Relaxed structures: P-3m1 MgBr2(0001) on P3121 Se(10-10)

7 cells of MgBr2(0001) on 4 of Se(10-10), with [41-50] along [2-42-3]; the film is strained by −0.5% and −1.6% in the plane and +1.0% along its normal. The learned potential PET-MAD placed the film on the substrate, for up to three pairs of terminations. DFT then relaxed up to 6 Å on each side of the interface, with the rest of the substrate held and the rest of the film rigid, and the same atoms of each slab alone.

The interface (42 Br, 21 Mg and 72 Se atoms), relaxed in r2SCAN+rVV10:
135
Lattice="8.6239 5.0312 0 -8.6239 5.0312 0 0 0 53.76" pbc="T T F"
Se -6.022 4.926 7.144
Se -1.71 4.926 7.144
Se 2.602 4.926 7.144
Se 6.913 4.926 7.144
Se 1.185 1.598 7.923
Se -3.128 6.629 7.923
Se 1.185 6.629 7.923
Se 5.496 6.629 7.923
Se -1.692 3.26 8.839
Se 2.619 3.26 8.839
Se -1.692 8.291 8.839
Se 2.619 8.291 8.839
Se -8.168 5.018 11.023
Se -3.856 5.018 11.023
Se 0.455 5.018 11.023
Se 4.768 5.018 11.023
Se -0.982 1.677 11.868
Se -5.294 6.708 11.868
Se -0.982 6.708 11.868
Se 3.33 6.708 11.868
Se -3.821 3.354 12.719
Se 0.491 3.354 12.719
Se 4.803 3.354 12.719
Se 0.491 8.385 12.719
Se -5.977 5.031 14.751
Se -1.665 5.031 14.751
Se 2.647 5.031 14.751
Se 6.959 5.031 14.751
Se 1.174 1.677 15.602
Se -3.138 6.708 15.602
Se 1.174 6.708 15.602
Se 5.486 6.708 15.602
Se -1.665 3.354 16.453
Se 2.647 3.354 16.453
Se -1.665 8.385 16.453
Se 2.647 8.385 16.453
Se -8.133 5.031 18.486
Se -3.821 5.031 18.486
Se 0.491 5.031 18.486
Se 4.803 5.031 18.486
Se -0.982 1.677 19.337
Se -5.294 6.708 19.337
Se -0.982 6.708 19.337
Se 3.33 6.708 19.337
Se -3.821 3.354 20.187
Se 0.491 3.354 20.187
Se 4.803 3.354 20.187
Se 0.491 8.385 20.187
Se -5.977 5.031 22.22
Se -1.665 5.031 22.22
Se 2.647 5.031 22.22
Se 6.959 5.031 22.22
Se 1.178 1.679 23.085
Se -3.135 6.713 23.079
Se 1.172 6.713 23.07
Se 5.486 6.712 23.077
Se -1.678 3.363 23.931
Se 2.638 3.366 23.934
Se -1.676 8.399 23.933
Se 2.63 8.395 23.93
Se -3.859 5.088 26.019
Se 0.466 5.103 26.002
Se 4.778 5.099 26.042
Se -8.175 5.087 26.065
Se -0.985 1.76 26.947
Se -5.318 6.77 26.906
Se -1.019 6.757 26.894
Se 3.311 6.775 26.926
Se 4.75 3.431 27.724
Se -3.895 3.46 27.739
Se 0.474 3.466 27.711
Se 0.385 8.459 27.758
Br 2.575 3.713 30.938
Br 6.291 4.443 30.93
Br -7.261 5.164 30.915
Br -3.568 5.874 30.899
Br 0.129 6.574 30.919
Br -1.132 2.98 30.954
Br 3.813 7.284 30.955
Mg 4.644 2.993 32.432
Mg -5.212 4.433 32.429
Mg -1.525 5.148 32.439
Mg -0.279 8.742 32.427
Mg 0.942 2.273 32.456
Mg 2.171 5.858 32.465
Mg 5.87 6.579 32.477
Br -1.925 7.303 33.946
Br -0.687 0.824 33.971
Br -3.168 3.719 33.965
Br 0.526 4.428 33.971
Br 4.231 5.133 33.976
Br -5.616 6.581 33.953
Br 1.766 8.027 33.955
Br -1.094 2.982 37.245
Br 2.602 3.7 37.245
Br 6.298 4.419 37.245
Br -7.254 5.138 37.245
Br -3.558 5.857 37.245
Br 0.138 6.575 37.245
Br 3.834 7.294 37.245
Mg 0.959 2.263 38.758
Mg 4.655 2.982 38.758
Mg -5.201 4.419 38.758
Mg -1.505 5.138 38.758
Mg 2.191 5.857 38.758
Mg 5.887 6.575 38.758
Mg -0.273 8.732 38.758
Br -0.683 0.825 40.271
Br -3.147 3.7 40.271
Br 0.548 4.419 40.271
Br 4.244 5.138 40.271
Br -5.611 6.575 40.271
Br -1.915 7.294 40.271
Br 1.78 8.013 40.271
Br -1.083 2.97 43.578
Br 2.613 3.689 43.578
Br 6.309 4.408 43.578
Br -7.243 5.127 43.578
Br -3.547 5.845 43.578
Br 0.149 6.564 43.578
Br 3.845 7.283 43.578
Mg 0.972 2.251 45.09
Mg 4.668 2.97 45.09
Mg -5.188 4.407 45.09
Mg -1.492 5.126 45.09
Mg 2.204 5.845 45.09
Mg 5.9 6.563 45.09
Mg -0.26 8.72 45.09
Br -0.672 0.811 46.609
Br -3.136 3.686 46.609
Br 0.56 4.405 46.609
Br 4.256 5.123 46.609
Br -5.6 6.561 46.609
Br -1.904 7.28 46.609
Br 1.792 7.998 46.609

The strained slab of P-3m1 MgBr2(0001) alone (42 Br and 21 Mg atoms), relaxed in r2SCAN+rVV10:
63
Lattice="8.6239 5.0312 0 -8.6239 5.0312 0 0 0 28.8" pbc="T T F"
Br -1.091 3.001 6.556
Br 2.603 3.72 6.556
Br 6.3 4.44 6.557
Br -7.25 5.157 6.556
Br -3.554 5.877 6.556
Br 0.141 6.596 6.557
Br 3.837 7.314 6.559
Mg 0.963 2.281 8.076
Mg 4.658 3.001 8.076
Mg -5.198 4.438 8.075
Mg -1.501 5.156 8.075
Mg 2.195 5.875 8.077
Mg 5.892 6.596 8.078
Mg -0.27 8.752 8.075
Br -0.676 0.84 9.59
Br -3.141 3.716 9.588
Br 0.555 4.434 9.589
Br 4.252 5.153 9.588
Br -5.604 6.589 9.587
Br -1.909 7.308 9.584
Br 1.788 8.028 9.587
Br -1.076 2.986 12.88
Br 2.62 3.705 12.88
Br 6.316 4.423 12.88
Br -7.236 5.142 12.88
Br -3.54 5.861 12.88
Br 0.156 6.58 12.88
Br 3.852 7.298 12.88
Mg 0.977 2.267 14.393
Mg 4.673 2.986 14.393
Mg -5.183 4.423 14.393
Mg -1.487 5.142 14.393
Mg 2.209 5.861 14.393
Mg 5.905 6.58 14.393
Mg -0.255 8.736 14.393
Br -0.665 0.83 15.906
Br -3.129 3.705 15.906
Br 0.567 4.423 15.906
Br 4.263 5.142 15.906
Br -5.593 6.58 15.906
Br -1.897 7.298 15.906
Br 1.799 8.017 15.906
Br -1.065 2.975 19.212
Br 2.631 3.693 19.212
Br 6.327 4.412 19.212
Br -7.225 5.131 19.212
Br -3.529 5.85 19.212
Br 0.167 6.568 19.212
Br 3.863 7.287 19.212
Mg 0.991 2.255 20.724
Mg 4.686 2.974 20.724
Mg -5.17 4.411 20.724
Mg -1.474 5.13 20.724
Mg 2.222 5.849 20.724
Mg 5.918 6.568 20.724
Mg -0.242 8.724 20.724
Br -0.653 0.815 22.244
Br -3.117 3.69 22.244
Br 0.579 4.409 22.244
Br 4.275 5.128 22.244
Br -5.581 6.565 22.244
Br -1.885 7.284 22.244
Br 1.811 8.003 22.244
